Relaxed structures: ScVSb

The outermost plane of Sc on both faces of a (001) film of ScVSb was replaced by Y, Zr or Hf. The film has 18 atoms in its cell. They relaxed, at the in-plane lattice that an earlier step gave it.

A (001) film of ScVSb, about 13 Å thick (on the ordered crystal's own axes), relaxed in PBEsol:
18
Lattice="7.1347 0 0 0 3.7738 0 0 0 24.1599" pbc="T T F"
Sb 5.222 2.83 6.508
Sc 0.342 0.943 6.635
V 2.746 2.83 7.529
V 4.338 0.943 8.278
Sb 1.731 0.943 9.132
Sc 6.686 2.83 9.166
Sc 3.169 2.83 10.7
Sb 5.326 0.943 10.858
V 0.778 0.943 11.697
V 6.357 2.83 12.463
Sb 1.808 2.83 13.301
Sc 3.966 0.943 13.46
Sc 0.449 0.943 14.994
Sb 5.404 2.83 15.028
V 2.797 2.83 15.882
V 4.388 0.943 16.631
Sc 6.792 2.83 17.525
Sb 1.913 0.943 17.652

A (001) film of ScVSb, about 13 Å thick (on the ordered crystal's own axes), with Y for the outermost Sc, spin-polarized, relaxed in PBEsol:
18
Lattice="7.1347 0 0 0 3.7738 0 0 0 24.1447" pbc="T T F"
Y 0.527 0.943 6.4
Sb 5.218 2.83 6.471
V 2.788 2.83 7.563
V 4.35 0.943 8.256
Sb 1.733 0.943 9.144
Sc 6.692 2.83 9.137
Sc 3.174 2.83 10.711
Sb 5.338 0.943 10.837
V 0.779 0.943 11.696
V 6.356 2.83 12.448
Sb 1.797 2.83 13.308
Sc 3.961 0.943 13.434
Sc 0.442 0.943 15.008
Sb 5.402 2.83 15
V 2.785 2.83 15.889
V 4.346 0.943 16.581
Sb 1.916 0.943 17.674
Y 6.607 2.83 17.745

A (001) film of ScVSb, about 13 Å thick (on the ordered crystal's own axes), with Zr for the outermost Sc, spin-polarized, relaxed in PBEsol:
18
Lattice="7.1347 0 0 0 3.7738 0 0 0 24.1447" pbc="T T F"
Sb 5.234 2.83 6.484
Zr 0.384 0.943 6.667
V 2.666 2.83 7.488
V 4.325 0.943 8.235
Sc 6.69 2.83 9.137
Sb 1.743 0.943 9.161
Sc 3.183 2.83 10.707
Sb 5.332 0.943 10.833
V 0.78 0.943 11.698
V 6.355 2.83 12.447
Sb 1.803 2.83 13.312
Sc 3.952 0.943 13.437
Sc 0.445 0.943 15.008
Sb 5.391 2.83 14.984
V 2.81 2.83 15.909
V 4.469 0.943 16.657
Zr 6.751 2.83 17.478
Sb 1.9 0.943 17.661

A (001) film of ScVSb, about 13 Å thick (on the ordered crystal's own axes), with Hf for the outermost Sc, spin-polarized, relaxed in PBEsol:
18
Lattice="7.1347 0 0 0 3.7738 0 0 0 24.1447" pbc="T T F"
Sb 5.216 2.83 6.478
Hf 0.353 0.943 6.706
V 2.632 2.83 7.473
V 4.318 0.943 8.231
Sc 6.69 2.83 9.136
Sb 1.748 0.943 9.167
Sc 3.184 2.83 10.711
Sb 5.33 0.943 10.83
V 0.778 0.943 11.7
V 6.357 2.83 12.445
Sb 1.805 2.83 13.314
Sc 3.951 0.943 13.434
Sc 0.444 0.943 15.008
Sb 5.387 2.83 14.978
V 2.817 2.83 15.914
V 4.502 0.943 16.672
Hf 6.781 2.83 17.439
Sb 1.918 0.943 17.667
